Relaxed point defects in ScO2 (C2/m)

Each is one defect in a periodic cell, named by the atoms that it adds and removes. Nearby atoms may have rearranged, and its site needn't be the most stable one. Unless it was free, the lattice is the bulk crystal's, which may come from another functional.

Sc in place of one O atom (O63Sc33, charge +2, atomic moments summing to 0.9 μB), loosely relaxed in r2SCAN:
96
Lattice="5.9851 -6.7358 5.7195 5.9851 6.7358 5.7195 -7.1524 -6.7358 5.7124" pbc="T T T"
Sc 1.059 0.128 1.214
O 0.962 -1.481 2.525
O 2.334 -3.518 3.1
O -0.965 -1.718 3.45
Sc -4.918 -5.029 4.385
Sc 1.773 1.685 4.373
Sc 1.662 -5.132 4.459
Sc -1.744 -3.429 4.474
Sc 0.981 -1.78 4.607
O 3.518 -1.622 4.791
O -2.9 -5.094 4.853
O 3.731 -5.075 4.894
O 0.429 0.117 4.917
O 0.303 -3.588 4.976
O 3.782 1.821 4.986
O -1.611 -6.663 6.488
O -4.94 -4.942 6.463
O 4.92 -3.321 6.526
O 4.922 -0.016 6.545
O 5.001 -6.734 6.575
O 1.678 -5.093 6.581
O -1.679 -3.392 6.601
O 1.541 -1.736 6.58
O 1.712 1.674 6.56
O 5.024 3.454 6.634
Sc 0.465 -6.73 6.994
Sc 3.726 -5.068 6.995
Sc 7.009 -3.301 6.983
Sc 3.658 -1.679 6.97
Sc 7.013 0.007 7.002
Sc 3.74 1.727 7.044
Sc 7.033 3.37 7.009
Sc -2.928 -5.062 7.064
Sc 0.378 -3.444 7.103
Sc 0.439 0.026 7.056
O -0.435 -8.397 8.183
O 3.07 -6.736 8.323
O 6.424 -5.059 8.287
O 3.076 -3.389 8.258
O -3.476 -3.339 8.331
O -0.2 -1.693 8.349
O 6.393 -1.661 8.269
O 3.078 -0.003 8.262
O 6.366 1.71 8.312
O 3.058 3.4 8.317
O -0.23 -5.092 8.359
Sc -4.159 -8.214 8.54
O -4.053 -6.268 8.585
O 1.696 -10.059 8.83
O -1.764 -8.316 8.835
O 1.704 -6.745 8.827
O 5.057 -5.123 8.773
O 1.745 -3.386 8.84
O 8.3 -3.342 8.83
O 5.034 -1.691 8.764
O 1.744 -0.006 8.833
O 8.298 -0.008 8.833
O 5.005 1.709 8.81
O -1.59 -5.035 8.859
O -1.555 -1.667 8.86
Sc 4.467 -3.465 9.986
Sc 4.399 0.043 10.038
Sc 1.03 -8.39 10.131
Sc 1.18 -1.681 10.116
Sc 7.667 -1.698 10.139
Sc -2.204 -10.141 10.17
Sc 4.321 -6.73 10.153
Sc -2.244 -6.593 10.206
Sc 1.081 -5.047 10.153
Sc -2.181 -3.286 10.181
O 3.32 -1.741 10.408
O -0.195 -10.046 10.544
O 6.499 -3.397 10.54
O 3.068 -8.424 10.618
O -0.187 -6.711 10.585
O 3.125 -5.066 10.557
O -0.093 -3.288 10.641
O -0.103 -0.044 10.596
O 6.422 -0.037 10.58
O 9.708 -1.662 10.651
O 4.497 -3.547 12.146
O 1.082 -8.392 12.244
O 1.547 -1.625 12.232
O 4.379 -6.775 12.278
O 1.096 -5.052 12.262
O 7.643 -1.687 12.297
Sc 3.658 -1.783 12.353
Sc 3.134 -8.433 12.747
Sc 3.164 -5.128 12.684
Sc 6.524 -3.423 12.679
Sc 9.751 -1.659 12.792
O 2.506 -6.74 14.042
O 5.797 -5.05 14.038
O 2.55 -3.483 14.057
O 4.442 -5.056 14.552
Sc 3.788 -6.75 15.868

Sc in place of one O atom (O63Sc33, charge +4, atomic moments summing to 0.9 μB), loosely relaxed in r2SCAN:
96
Lattice="5.9851 -6.7358 5.7195 5.9851 6.7358 5.7195 -7.1524 -6.7358 5.7124" pbc="T T T"
Sc 1.058 -0.001 1.28
O 0.393 -1.419 2.942
O 2.374 -3.548 3.051
O -0.978 -1.482 3.456
O 2.197 0 4.044
Sc 1.667 -5.139 4.413
Sc -1.596 -3.396 4.417
Sc 2.024 -2 4.369
Sc 2.023 1.999 4.37
Sc -4.842 -5.057 4.489
Sc 0.236 0 4.626
O 0.492 -3.481 4.785
O -2.822 -5.054 4.902
O 3.757 -5.068 4.889
O 3.9 -1.877 5.007
O 3.901 1.876 5.008
O 1.109 -1.368 6.114
O 1.109 1.367 6.115
O 1.684 -5.021 6.531
O -1.587 -3.318 6.504
O 4.994 -0.001 6.535
O -1.568 -6.736 6.552
O 4.995 -6.736 6.605
O -4.904 -5.073 6.659
O 5.069 -3.481 6.674
O 5.069 3.481 6.674
Sc 0.436 -3.336 6.895
Sc 0.467 -6.737 6.979
Sc -2.786 -5.063 7.026
Sc 3.729 -5.032 6.964
Sc 7.075 -3.346 7.035
Sc 7.063 -0.002 6.961
Sc 7.075 3.344 7.035
Sc 3.957 -1.694 7.078
Sc 3.96 1.694 7.078
Sc 0.236 -0.001 7.463
O 2.973 -6.736 8.052
O -0.201 -8.472 8.23
O -0.2 -5.001 8.231
O 3.109 -3.329 8.239
O 3.07 -0.001 8.222
O 3.109 3.328 8.238
O -3.347 -6.736 8.255
O -3.42 -3.327 8.283
O 6.382 -1.642 8.298
O 6.382 1.641 8.298
O -0.142 -1.828 8.419
O 1.733 -10.239 8.705
O 6.377 -5.32 8.664
O 1.734 -3.235 8.704
O -1.532 -1.568 8.75
O -1.52 -8.498 8.845
O 1.727 -6.737 8.84
O -1.52 -4.975 8.845
O 8.358 -3.19 8.77
O 8.354 -0.001 8.764
O 5.051 -1.653 8.873
O 1.783 -0.001 8.901
O 5.052 1.652 8.875
O 5.007 -5.254 9.176
Sc 3.526 -6.737 9.993
Sc -2.107 -10.22 10.14
Sc 0.925 -8.513 10.077
Sc -2.241 -6.737 10.089
Sc 0.926 -4.961 10.079
Sc -2.107 -3.252 10.14
Sc 4.388 -3.339 10.136
Sc 7.651 -1.599 10.131
Sc 1.142 -1.683 10.208
Sc 4.363 0 10.158
O -0.159 -6.737 10.509
O 6.476 -3.257 10.504
O -0.116 -10.179 10.639
O 2.942 -8.567 10.55
O 2.943 -4.906 10.55
O -0.117 -3.295 10.639
O 3.163 -1.682 10.621
O 9.741 -1.668 10.609
O -0.112 -0.002 10.59
O 6.421 -0.001 10.599
O 4.509 -6.737 11.892
O 1.061 -8.419 12.235
O 1.061 -5.055 12.236
O 4.397 -3.418 12.223
O 7.668 -1.717 12.251
O 1.081 -1.665 12.379
Sc 6.421 -3.401 12.614
Sc 3.128 -8.45 12.667
Sc 3.129 -5.022 12.667
Sc 3.199 -1.673 12.746
Sc 9.714 -1.703 12.684
O 2.568 -6.737 13.98
O 2.566 -3.411 14.002
O 5.843 -4.909 14.139
O 4.453 -5.169 14.469
Sc 3.786 -6.737 15.891

Sc in place of one O atom (O63Sc33, charge -2, atomic moments summing to 0.9 μB), loosely relaxed in r2SCAN:
96
Lattice="5.9851 -6.7358 5.7195 5.9851 6.7358 5.7195 -7.1524 -6.7358 5.7124" pbc="T T T"
O 1.032 -1.488 2.48
Sc -0.248 -0.001 2.874
O 2.407 -3.473 3.16
O -1.5 -1.462 3.302
Sc -4.776 -5.03 4.31
Sc 1.703 -5.063 4.432
Sc -1.661 -3.287 4.403
Sc 1.734 -1.798 4.413
Sc 1.734 1.798 4.413
O 0.733 0.001 4.748
O -2.711 -5.092 4.804
O 0.402 -3.289 4.788
O 3.806 -5.085 4.896
O 3.749 -1.706 4.872
O 3.749 1.706 4.871
O -4.595 -4.853 6.351
O -1.428 -6.735 6.513
O 1.644 -4.795 6.475
O 1.687 -1.664 6.548
O 1.689 1.665 6.548
O 5.345 -6.739 6.592
O -1.585 -3.327 6.556
O 5.025 -3.345 6.598
O 4.895 0 6.584
O 5.025 3.346 6.599
Sc -5.333 -6.738 6.867
Sc 0.45 0 6.885
Sc -2.653 -5.111 6.994
Sc 3.694 -4.994 7.011
Sc 7.084 -3.451 7.039
Sc 0.421 -3.298 6.97
Sc 3.761 -1.67 7.018
Sc 3.762 1.67 7.018
Sc 7.085 3.453 7.042
Sc 0.857 -6.734 7.135
Sc 6.943 0 7.069
O 2.879 -6.735 7.186
O -3.587 -6.736 8.088
O 7.015 -5.247 8.196
O -0.162 -8.444 8.289
O -0.161 -5.026 8.291
O 3.065 -3.294 8.288
O 6.398 -1.722 8.336
O -0.181 -1.61 8.273
O 3.143 0.001 8.269
O 6.396 1.722 8.337
O 3.064 3.295 8.29
O -3.399 -3.364 8.357
O 1.704 -10.093 8.784
O 1.704 -3.379 8.783
O -1.513 -1.62 8.85
O 1.78 -0.001 8.75
O -1.51 -8.426 8.855
O -1.509 -5.045 8.857
O 8.392 -3.264 8.877
O 5.045 -1.715 8.865
O 8.325 -0.001 8.877
O 5.043 1.714 8.865
O 4.487 -5.273 9.02
O 1.689 -6.735 9.304
Sc 1.212 -1.707 10.029
Sc -2.295 -6.736 10.065
Sc 4.326 -3.45 10.121
Sc -2.161 -10.141 10.174
Sc 0.898 -8.408 10.202
Sc 3.468 -6.734 10.158
Sc 0.899 -5.063 10.204
Sc -2.16 -3.331 10.176
Sc 7.688 -1.672 10.153
Sc 4.498 -0.001 10.157
O 6.389 -3.448 10.507
O 3.277 -1.644 10.523
O -0.162 -10.184 10.589
O -0.161 -3.288 10.59
O 9.79 -1.653 10.616
O 0.106 -0.001 10.564
O 6.574 0 10.64
O -0.361 -6.736 10.702
O 2.855 -8.647 10.781
O 2.855 -4.824 10.783
O 4.292 -6.736 12.137
O 1.39 -1.883 12.069
O 7.628 -1.939 12.195
O 4.401 -3.409 12.276
O 0.992 -8.397 12.356
O 0.991 -5.075 12.358
Sc 6.406 -3.438 12.69
Sc 9.677 -1.741 12.731
Sc 3.333 -1.624 12.711
Sc 3.101 -8.439 12.801
Sc 3.101 -5.032 12.802
O 5.805 -5.127 13.992
O 2.527 -6.736 14.07
O 2.586 -3.372 14.076
O 4.472 -5.117 14.57
Sc 3.929 -6.737 15.975

O in place of one Sc atom (O65Sc31, charge +1, atomic moments summing to 1.8 μB), loosely relaxed in r2SCAN:
96
Lattice="5.9851 -6.7358 5.7195 5.9851 6.7358 5.7195 -7.1524 -6.7358 5.7124" pbc="T T T"
O 0.503 0.005 0.714
O 0.406 -1.77 2.688
O -0.915 -1.627 3.043
O 2.314 -3.356 3.131
O 2.338 0 3.19
Sc 1.622 -5.036 4.411
Sc -1.616 -3.373 4.435
Sc -4.848 -4.99 4.467
Sc 1.678 -1.681 4.469
Sc 1.68 1.683 4.47
O -2.776 -5.04 4.838
O 3.684 -5.077 4.882
O 0.429 -3.345 4.894
O 3.732 -1.671 4.894
O 0.446 0.001 4.905
O 3.733 1.673 4.894
O -1.617 -6.735 6.549
O 5.055 -6.735 6.45
O -4.744 -4.82 6.461
O 4.951 -3.389 6.545
O 4.951 3.392 6.545
O 1.667 -5.03 6.556
O -1.601 -3.347 6.562
O 1.692 -1.689 6.59
O 4.969 0.001 6.567
O 1.694 1.69 6.59
Sc 0.438 -6.736 6.995
Sc -2.821 -5.031 6.992
Sc 3.705 -4.988 6.985
Sc 0.447 -3.359 7.034
Sc 7.061 -3.39 6.956
Sc 3.758 -1.678 7.029
Sc 0.469 0 7.038
Sc 7.03 0 7.003
Sc 3.761 1.681 7.029
Sc 7.061 3.389 6.959
O -0.209 -8.4 8.309
O -3.597 -6.736 8.263
O 3.157 -6.735 8.27
O -0.209 -5.071 8.31
O 3.102 -3.383 8.321
O 6.384 -1.7 8.29
O 6.383 1.7 8.29
O 3.102 3.384 8.321
O 6.391 -4.964 8.408
O -3.473 -3.344 8.352
O -0.191 -1.643 8.372
O 3.07 0.001 8.352
O 1.75 -10.085 8.85
O -1.566 -8.395 8.834
O 1.788 -6.735 8.782
O -1.566 -5.076 8.834
O 5.071 -5.108 8.762
O 1.749 -3.387 8.85
O -1.568 -1.677 8.832
O 5.033 -1.697 8.828
O 8.281 0 8.831
O 5.033 1.697 8.829
O 8.3 -3.38 8.85
O 1.717 -0.001 8.903
Sc -2.205 -10.096 10.131
Sc 1.082 -8.403 10.127
Sc 1.082 -5.07 10.128
Sc -2.205 -3.374 10.131
Sc 7.609 -1.698 10.13
Sc 4.38 0 10.142
Sc -2.193 -6.736 10.155
Sc 4.372 -6.736 10.188
Sc 4.37 -3.362 10.155
Sc 1.138 -1.748 10.19
O -0.168 -10.068 10.544
O -0.167 -3.404 10.546
O 3.167 -8.408 10.578
O -0.139 -6.736 10.576
O 3.168 -5.062 10.578
O 6.415 -3.391 10.614
O 3.21 -1.697 10.558
O 9.671 -1.659 10.601
O 6.435 0 10.591
O -0.286 0 10.721
O 1.098 -8.412 12.246
O 1.099 -5.06 12.246
O 1.242 -1.917 12.183
O 4.382 -6.736 12.294
O 4.385 -3.389 12.282
O 7.654 -1.705 12.276
Sc 3.143 -8.434 12.706
Sc 3.144 -5.039 12.706
Sc 3.165 -1.706 12.714
Sc 9.691 -1.745 12.704
Sc 6.434 -3.377 12.754
O 2.461 -6.736 13.962
O 5.793 -5.091 14.089
O 2.512 -3.392 14.072
O 4.417 -5.057 14.551
Sc 3.642 -6.735 15.71

O in place of one Sc atom (O65Sc31, charge +3), loosely relaxed in r2SCAN:
96
Lattice="5.9851 -6.7358 5.7195 5.9851 6.7358 5.7195 -7.1524 -6.7358 5.7124" pbc="T T T"
O 0.408 -1.779 2.703
O -0.901 -1.624 3.002
O 2.302 -3.327 3.099
O 2.326 -0.003 3.145
Sc -4.82 -4.946 4.249
Sc 1.614 -5.034 4.423
Sc -1.626 -3.359 4.477
Sc 1.674 -1.688 4.495
Sc 1.66 1.675 4.483
O 3.668 -4.98 4.823
O -2.853 -4.993 4.901
O 0.422 -3.334 4.908
O 3.731 -1.665 4.895
O 0.449 -0.009 4.904
O 3.722 1.653 4.869
O 4.7 -6.75 6.419
O -5.898 -6.293 6.424
O -4.961 -5.234 6.444
O -1.612 -6.733 6.545
O 4.965 -3.371 6.548
O 4.958 3.384 6.511
O 1.647 -5.062 6.551
O -1.586 -3.375 6.61
O 1.684 -1.688 6.605
O 4.965 0.008 6.587
O 1.685 1.701 6.596
Sc 3.71 -5.07 6.931
Sc 7.043 3.388 6.936
Sc 0.468 -6.747 6.983
Sc -2.727 -5.081 7.009
Sc 0.469 -3.371 7.045
Sc 6.977 -3.337 6.989
Sc 3.745 -1.681 7.027
Sc 0.458 -0.004 7.024
Sc 7.027 0.018 7.019
Sc 3.764 1.704 6.997
O -3.616 -6.744 8.243
O -3.538 -3.454 8.237
O -0.21 -8.414 8.344
O -0.197 -5.095 8.333
O 3.107 -3.408 8.324
O 6.361 -1.696 8.288
O 3.087 0.026 8.339
O 6.361 1.724 8.325
O 3.127 3.411 8.338
O 3.116 -6.763 8.379
O 6.366 -4.994 8.408
O -0.192 -1.637 8.396
O 5.056 -5.14 8.727
O 1.764 -10.013 8.793
O -1.567 -8.395 8.833
O 1.761 -6.752 8.833
O -1.551 -5.113 8.83
O 8.257 -3.449 8.781
O 5.019 -1.696 8.828
O 8.272 0.016 8.839
O 5.012 1.732 8.828
O 1.766 -3.406 8.854
O -1.558 -1.653 8.886
O 1.734 -0.002 8.86
Sc -2.21 -10.094 10.145
Sc -2.217 -3.386 10.115
Sc 7.605 -1.697 10.113
Sc 4.377 0.008 10.128
Sc 1.083 -8.4 10.172
Sc -2.19 -6.744 10.2
Sc 4.359 -6.737 10.216
Sc 1.079 -5.073 10.161
Sc 4.35 -3.371 10.162
Sc 1.15 -1.758 10.166
O -0.155 -3.404 10.535
O 9.642 -1.756 10.501
O -0.102 -10.127 10.599
O 3.17 -8.423 10.628
O -0.143 -6.749 10.611
O 3.165 -5.069 10.606
O 6.405 -3.397 10.585
O 3.21 -1.686 10.555
O 6.407 0.003 10.572
O -0.083 0.121 10.748
O 1.236 -1.902 12.182
O 7.632 -1.685 12.24
O 1.087 -8.429 12.286
O 4.379 -6.745 12.314
O 1.097 -5.056 12.269
O 4.378 -3.379 12.282
Sc 9.703 -1.686 12.628
Sc 3.15 -5.052 12.731
Sc 6.432 -3.355 12.702
Sc 3.18 -1.72 12.694
Sc 3.149 -8.425 12.756
O 2.465 -6.73 14.017
O 5.776 -5.059 14.042
O 2.481 -3.368 14.068
O 4.432 -5.056 14.578
Sc 3.638 -6.727 15.859

O in place of one Sc atom (O65Sc31, charge -1), loosely relaxed in r2SCAN:
96
Lattice="5.9851 -6.7358 5.7195 5.9851 6.7358 5.7195 -7.1524 -6.7358 5.7124" pbc="T T T"
O 0.495 0.317 0.662
O 0.382 -1.792 2.64
O 2.334 -3.387 3.123
O -0.979 -1.722 3.134
O 2.368 0.004 3.221
Sc 1.649 -5.039 4.427
Sc -1.6 -3.377 4.424
Sc 1.656 -1.654 4.359
Sc 1.663 1.652 4.377
Sc -4.841 -4.997 4.466
O -2.774 -5.069 4.845
O 3.711 -5.086 4.896
O 0.442 -3.391 4.899
O 3.738 -1.712 4.876
O 0.417 0 4.879
O 3.741 1.705 4.879
O 5.074 -6.754 6.474
O -4.717 -4.824 6.468
O -1.575 -6.742 6.554
O 1.69 -5.034 6.575
O 4.939 -3.376 6.554
O -1.587 -3.339 6.558
O 1.677 -1.67 6.552
O 4.946 -0.007 6.551
O 1.682 1.669 6.557
O 4.938 3.36 6.556
Sc 0.467 -6.743 7.006
Sc -2.809 -5.051 7.012
Sc 3.736 -4.999 7.032
Sc 7.035 -3.437 7.008
Sc 0.464 -3.343 7.015
Sc 3.733 -1.679 6.998
Sc 0.461 -0.001 7.003
Sc 7.014 -0.004 6.995
Sc 3.737 1.663 7.001
Sc 7.03 3.418 7.016
O -0.189 -8.425 8.305
O -3.477 -6.735 8.31
O 3.13 -6.741 8.269
O -0.186 -5.053 8.303
O -3.447 -3.328 8.348
O 3.081 -3.35 8.32
O 6.384 -1.691 8.301
O 3.068 -0.006 8.347
O 6.385 1.677 8.301
O 3.085 3.339 8.319
O 6.366 -4.927 8.395
O -0.187 -1.63 8.372
O 1.732 -10.112 8.845
O -1.545 -8.43 8.833
O 1.767 -6.741 8.798
O -1.541 -5.047 8.836
O 8.322 -3.357 8.844
O -1.566 -1.667 8.827
O 5.025 -1.688 8.822
O 8.288 -0.006 8.833
O 5.028 1.676 8.824
O 4.998 -5.023 8.85
O 1.73 -3.36 8.854
O 1.711 -0.004 8.889
Sc -2.203 -10.112 10.139
Sc 1.064 -8.422 10.143
Sc -2.237 -6.74 10.11
Sc 4.378 -6.741 10.123
Sc 1.063 -5.062 10.14
Sc -2.198 -3.366 10.145
Sc 4.38 -3.368 10.144
Sc 4.386 -0.008 10.143
Sc 1.129 -1.733 10.208
Sc 7.634 -1.702 10.151
O -0.171 -10.096 10.562
O 3.128 -8.429 10.576
O -0.154 -6.742 10.569
O 3.125 -5.054 10.578
O -0.166 -3.382 10.569
O 6.424 -3.35 10.625
O 3.194 -1.678 10.575
O 9.695 -1.655 10.626
O 6.452 -0.004 10.604
O -0.279 0.018 10.679
O 1.227 -1.891 12.203
O 1.084 -8.411 12.257
O 4.376 -6.744 12.264
O 1.091 -5.067 12.255
O 4.385 -3.396 12.275
O 7.68 -1.711 12.297
Sc 3.142 -8.432 12.689
Sc 3.148 -5.052 12.691
Sc 6.438 -3.392 12.733
Sc 3.156 -1.688 12.734
Sc 9.731 -1.759 12.768
O 2.471 -6.742 13.968
O 5.795 -5.094 14.069
O 2.532 -3.412 14.061
O 4.42 -5.071 14.539
Sc 3.65 -6.74 15.727

O in place of one Sc atom (O65Sc31, charge -3), loosely relaxed in r2SCAN:
96
Lattice="5.9851 -6.7358 5.7195 5.9851 6.7358 5.7195 -7.1524 -6.7358 5.7124" pbc="T T T"
O 0.386 -1.809 2.651
O 2.324 -3.39 3.147
O -0.974 -1.714 3.15
O 2.347 -0.001 3.222
Sc -1.629 -3.373 4.435
Sc 1.641 -1.659 4.374
Sc 1.643 1.656 4.378
Sc -4.878 -5.048 4.526
Sc 1.64 -5.041 4.451
O -2.765 -5.088 4.84
O 3.674 -5.02 4.881
O 0.427 -3.391 4.912
O 3.714 -1.697 4.886
O 0.41 -0.002 4.902
O 3.714 1.696 4.887
O -5.305 -6.694 5.711
O 4.773 -6.734 6.497
O -4.587 -4.456 6.466
O -1.574 -6.74 6.573
O 1.672 -5.06 6.594
O 4.915 -3.364 6.574
O -1.593 -3.344 6.564
O 1.667 -1.685 6.555
O 4.927 -0.003 6.556
O 1.667 1.679 6.559
O 4.917 3.363 6.575
Sc 0.455 -6.738 7.029
Sc 3.761 -5.076 7.03
Sc -2.797 -5.018 7.013
Sc 0.457 -3.36 7.032
Sc 7.006 -3.37 7.035
Sc 3.713 -1.691 7.012
Sc 0.44 -0.004 7.042
Sc 6.988 0.002 7.003
Sc 3.716 1.687 7.013
Sc 7.006 3.368 7.034
O -0.207 -8.425 8.327
O -3.512 -6.736 8.273
O -0.207 -5.051 8.326
O 3.072 -3.364 8.339
O -0.209 -1.702 8.316
O 6.376 -1.67 8.322
O 3.083 -0.004 8.31
O 6.376 1.669 8.321
O 3.072 3.365 8.336
O 3.068 -6.737 8.373
O 6.373 -4.924 8.373
O -3.451 -3.311 8.408
O -1.566 -8.426 8.849
O -1.566 -5.047 8.848
O -1.577 -1.689 8.812
O 5.015 -1.688 8.834
O 1.726 -0.004 8.838
O 5.016 1.684 8.834
O 1.72 -10.113 8.876
O 1.707 -6.738 8.889
O 5.012 -5.023 8.869
O 1.719 -3.355 8.879
O 8.309 -3.351 8.867
O 8.281 -0.001 8.86
Sc -2.265 -6.736 10.118
Sc 4.366 -6.737 10.145
Sc -2.222 -10.11 10.165
Sc 1.044 -8.435 10.175
Sc 1.044 -5.038 10.171
Sc -2.217 -3.364 10.167
Sc 4.359 -3.37 10.156
Sc 1.116 -1.692 10.25
Sc 7.629 -1.699 10.171
Sc 4.375 -0.002 10.155
O -0.26 -0.067 10.323
O -0.216 -10.084 10.58
O 3.115 -8.425 10.608
O -0.199 -6.736 10.58
O 3.116 -5.05 10.607
O -0.21 -3.394 10.58
O 6.413 -3.347 10.635
O 3.226 -1.658 10.568
O 9.663 -1.716 10.601
O 6.436 -0.004 10.611
O 1.375 -2.247 12.194
O 1.067 -8.35 12.28
O 4.355 -6.738 12.282
O 1.072 -5.119 12.278
O 4.393 -3.399 12.288
O 7.656 -1.68 12.313
Sc 3.124 -8.436 12.73
Sc 3.127 -5.044 12.73
Sc 3.182 -1.721 12.733
Sc 9.748 -1.659 12.748
Sc 6.444 -3.383 12.754
O 2.482 -6.738 14.035
O 5.777 -5.045 14.046
O 2.532 -3.427 14.121
O 4.41 -5.055 14.547
Sc 3.648 -6.738 15.902

O in place of one Sc atom (O65Sc31, charge -5), loosely relaxed in r2SCAN:
96
Lattice="5.9851 -6.7358 5.7195 5.9851 6.7358 5.7195 -7.1524 -6.7358 5.7124" pbc="T T T"
O 0.348 -1.832 2.675
O 2.303 -3.404 3.124
O -1.011 -1.761 3.18
O 2.362 -0.056 3.278
Sc 1.633 -5.061 4.444
Sc 1.614 -1.711 4.395
Sc 1.644 1.617 4.383
Sc -1.837 -3.397 4.523
Sc -4.902 -5.068 4.561
O -2.801 -5.339 4.822
O 3.684 -5.048 4.863
O 0.417 -3.426 4.912
O 3.713 -1.749 4.9
O 0.436 -0.027 4.914
O 3.717 1.67 4.898
O -3.745 -3.363 5.603
O 4.755 -6.769 6.505
O 1.663 1.663 6.547
O -1.582 -6.804 6.581
O -4.967 -5.225 6.608
O 1.67 -5.109 6.577
O -1.52 -3.407 6.605
O 4.937 -3.411 6.583
O 1.665 -1.712 6.559
O 4.908 -0.034 6.566
O 4.925 3.334 6.568
Sc -2.981 -5.03 6.922
Sc 0.436 -6.777 7.045
Sc 3.753 -5.11 7.007
Sc 7.076 -3.536 6.991
Sc 0.46 -3.406 7.02
Sc 3.714 -1.74 7.01
Sc 6.964 0.002 7.023
Sc 3.708 1.659 7.025
Sc 6.997 3.414 7.029
Sc 0.432 -0.025 7.056
O -3.494 -6.772 8.343
O 3.053 -6.738 8.345
O -0.216 -5.097 8.335
O 3.043 -3.397 8.334
O -0.224 -1.743 8.298
O 6.361 -1.736 8.316
O 3.073 -0.057 8.282
O 6.342 1.68 8.335
O 3.046 3.33 8.332
O -0.198 -8.469 8.362
O 6.339 -4.991 8.397
O -3.49 -3.411 8.361
O 1.659 -10.162 8.766
O -1.57 -8.463 8.848
O -1.592 -5.091 8.811
O 4.999 -1.751 8.831
O -1.594 -1.743 8.789
O 1.718 -0.032 8.83
O 1.693 -6.782 8.873
O 4.974 -4.993 8.876
O 1.69 -3.391 8.875
O 8.279 -3.406 8.854
O 8.287 -0.013 8.863
O 4.98 1.661 8.86
Sc -2.249 -6.772 10.121
Sc 4.411 -6.687 10.127
Sc -2.226 -3.407 10.141
Sc 7.648 -1.719 10.148
Sc 4.399 -0.095 10.149
Sc -2.239 -10.145 10.16
Sc 1.034 -5.093 10.171
Sc 4.323 -3.382 10.161
Sc 1.018 -1.665 10.207
Sc 1.14 -8.572 10.255
O -0.179 -0.051 10.409
O -0.252 -10.155 10.605
O 3.189 -8.166 10.563
O -0.205 -6.753 10.601
O 3.094 -5.049 10.62
O -0.21 -3.416 10.582
O 6.395 -3.369 10.622
O 9.684 -1.762 10.58
O 3.151 -1.704 10.578
O 6.447 -0.041 10.608
O 1.202 -1.933 12.222
O 4.393 -6.717 12.304
O 1.062 -5.083 12.288
O 4.353 -3.4 12.286
O 7.66 -1.708 12.286
O 0.985 -8.307 12.354
Sc 3.065 -8.54 12.646
Sc 3.127 -5.098 12.741
Sc 6.412 -3.394 12.726
Sc 3.118 -1.704 12.734
Sc 9.746 -1.684 12.748
O 2.492 -6.785 14.038
O 5.771 -5.043 14.043
O 2.503 -3.416 14.064
O 4.404 -5.066 14.541
Sc 3.817 -6.775 15.891

O in place of one Sc atom (O65Sc31, charge +2, atomic moments summing to 0.9 μB), loosely relaxed in r2SCAN:
96
Lattice="5.9851 -6.7358 5.7195 5.9851 6.7358 5.7195 -7.1524 -6.7358 5.7124" pbc="T T T"
O 0.383 -1.752 2.68
O -0.905 -1.605 3.016
O 2.296 -3.331 3.117
O 2.355 -0.002 3.156
Sc -4.825 -4.957 4.259
Sc 1.619 -5.033 4.401
Sc -1.629 -3.374 4.465
Sc 1.683 -1.702 4.497
Sc 1.683 1.687 4.51
O 3.665 -4.985 4.82
O -2.843 -4.999 4.888
O 0.414 -3.324 4.897
O 3.732 -1.658 4.899
O 0.458 -0.002 4.901
O 3.733 1.644 4.882
O 4.692 -6.756 6.431
O -5.966 -6.193 6.41
O -4.933 -5.176 6.439
O -1.62 -6.734 6.542
O 1.632 -5.051 6.541
O 4.963 -3.381 6.546
O 4.958 3.385 6.52
O -1.591 -3.375 6.603
O 1.689 -1.697 6.602
O 4.979 0.003 6.589
O 1.69 1.705 6.606
Sc 3.687 -5.077 6.925
Sc 7.055 3.376 6.934
Sc 0.458 -6.745 6.996
Sc -2.734 -5.075 7.003
Sc 6.988 -3.342 6.959
Sc 3.75 -1.685 7.035
Sc 0.461 -0.01 7.034
Sc 7.037 0.009 7.029
Sc 3.77 1.701 7.017
Sc 0.462 -3.367 7.052
O -3.618 -6.744 8.231
O -3.531 -3.452 8.24
O -0.218 -8.404 8.325
O -0.208 -5.095 8.32
O 3.112 -3.411 8.319
O 6.369 -1.709 8.279
O 3.09 0.017 8.327
O 6.368 1.715 8.303
O 3.124 3.408 8.324
O 3.115 -6.754 8.351
O 6.346 -4.956 8.436
O -0.19 -1.641 8.39
O 5.061 -5.158 8.733
O 1.757 -10.021 8.805
O -1.574 -8.387 8.846
O -1.564 -5.113 8.841
O 8.255 -3.454 8.786
O 5.028 -1.702 8.833
O 8.278 0.004 8.847
O 5.019 1.718 8.843
O 1.755 -6.745 8.851
O 1.762 -3.405 8.861
O -1.556 -1.658 8.897
O 1.737 -0.004 8.863
Sc -2.206 -10.099 10.13
Sc 1.089 -5.076 10.147
Sc -2.21 -3.385 10.116
Sc 7.604 -1.7 10.105
Sc 4.383 0.003 10.121
Sc 1.086 -8.392 10.152
Sc -2.165 -6.747 10.211
Sc 4.346 -6.745 10.223
Sc 4.338 -3.348 10.165
Sc 1.144 -1.752 10.179
O -0.159 -3.419 10.535
O 9.634 -1.766 10.504
O -0.109 -10.109 10.573
O 3.173 -8.431 10.624
O -0.136 -6.746 10.618
O 3.18 -5.062 10.607
O 6.399 -3.411 10.588
O 3.208 -1.682 10.552
O 6.407 -0.002 10.576
O -0.083 0.125 10.734
O 1.234 -1.919 12.176
O 7.619 -1.69 12.238
O 1.1 -8.437 12.274
O 4.387 -6.748 12.312
O 1.108 -5.065 12.266
O 4.375 -3.384 12.284
Sc 9.681 -1.687 12.63
Sc 3.148 -5.054 12.748
Sc 6.423 -3.354 12.717
Sc 3.162 -1.738 12.701
Sc 3.153 -8.426 12.764
O 2.475 -6.737 14.021
O 5.779 -5.063 14.031
O 2.495 -3.365 14.065
O 4.433 -5.063 14.583
Sc 3.653 -6.732 15.87
